Relaxed crystal structures

Mg3Hf2Ni2 (Cmmm), relaxed in r2SCAN:
{"group": "Cmmm", "cell": {"a": 3.973, "b": 20.35, "c": 3.252}, "sites": [["Mg", "2a", 0, 0, 0], ["Mg", "4j", 0, 0.4161, 0.5], ["Hf", "4i", 0, 0.1837, 0], ["Ni", "4j", 0, 0.2881, 0.5]]}

Hf6BeBi2 (P-62m), relaxed in r2SCAN:
{"group": "P-62m", "cell": {"a": 7.623, "c": 3.798}, "sites": [["Hf", "3f", 0.3852, 0, 0], ["Hf", "3g", 0.7712, 0, 0.5], ["Be", "1a", 0, 0, 0], ["Bi", "2d", "1/3", "2/3", 0.5]]}

Mg7Hf2Ni2 (Cmmm), relaxed in r2SCAN:
{"group": "Cmmm", "cell": {"a": 3.948, "b": 33.609, "c": 3.322}, "sites": [["Mg", "2a", 0, 0, 0], ["Mg", "4j", 0, 0.4501, 0.5], ["Mg", "4i", 0, 0.101, 0], ["Mg", "4j", 0, 0.3496, 0.5], ["Hf", "4i", 0, 0.2101, 0], ["Ni", "4j", 0, 0.2728, 0.5]]}
